Relaxed structures from a DFT study of gaseous GaCl2(SMe); name: dichloro(methanethiolato)gallium

They can include metastable forms and fragments. An ion may have rearranged or come apart. Learned potentials proposed many of the starting structures.

The neutral form of GaCl2(SMe) (1 C, 2 Cl, 1 Ga, 3 H and 1 S atoms, singlet), relaxed in ωB97X-D3(BJ):
8
pbc="F F F"
Ga -1.51 -0.531 -0.341
Cl -3.121 -1.826 -0.807
Cl -1.923 1.552 -0.227
C 1.37 0.294 0.298
S 0.486 -1.272 0
H 0.971 0.813 1.167
H 1.319 0.944 -0.574
H 2.409 0.026 0.485

The cation of GaCl2(SMe) (1 C, 2 Cl, 1 Ga, 3 H and 1 S atoms, charge +1, doublet), relaxed in ωB97X-D3(BJ):
8
pbc="F F F"
Ga -1.731 -0.495 -0.181
Cl -2.997 -2.113 -0.399
Cl -1.887 1.566 -0.008
C 1.403 0.329 0.124
S 0.515 -1.193 -0.108
H 1.181 0.691 1.137
H 1.048 1.084 -0.581
H 2.468 0.131 0.016

The anion of GaCl2(SMe) (1 C, 2 Cl, 1 Ga, 3 H and 1 S atoms, charge -1, doublet), relaxed in ωB97X-D3(BJ):
8
pbc="F F F"
Ga -1.466 0.006 -0.896
Cl -3.406 -1.141 -0.794
Cl -1.713 1.91 0.326
C 1.414 -0.056 0.278
S 0.092 -1.296 0.159
H 1.054 0.841 0.784
H 1.788 0.223 -0.71
H 2.237 -0.486 0.853

The neutral form of GaCl(SMe) (1 C, 1 Cl, 1 Ga, 3 H and 1 S atoms, doublet), relaxed in ωB97X-D3(BJ):
7
pbc="F F F"
Ga 0.24 -2.155 -0.466
Cl -1.339 -2.075 1.018
C 0.134 0.927 -0.022
S 1.11 -0.213 -1.055
H -0.922 0.878 -0.276
H 0.267 0.709 1.035
H 0.51 1.929 -0.233

The cation of GaCl(SMe) (1 C, 1 Cl, 1 Ga, 3 H and 1 S atoms, charge +1, singlet), relaxed in ωB97X-D3(BJ):
7
pbc="F F F"
Ga 0.86 -1.587 0.507
Cl 1.633 -3.322 -0.219
C -0.544 1.033 -0.206
S 0.078 0.19 1.306
H 0.268 1.265 -0.89
H -1.334 0.459 -0.681
H -0.96 1.962 0.184

The anion of GaCl(SMe) (1 C, 1 Cl, 1 Ga, 3 H and 1 S atoms, charge -1, singlet), relaxed in ωB97X-D3(BJ):
7
pbc="F F F"
Ga 0.237 -2.456 -0.479
Cl -1.385 -1.775 1.12
C 0.161 0.939 -0.054
S 1.059 -0.301 -1.029
H -0.903 0.923 -0.293
H 0.264 0.74 1.013
H 0.566 1.93 -0.278
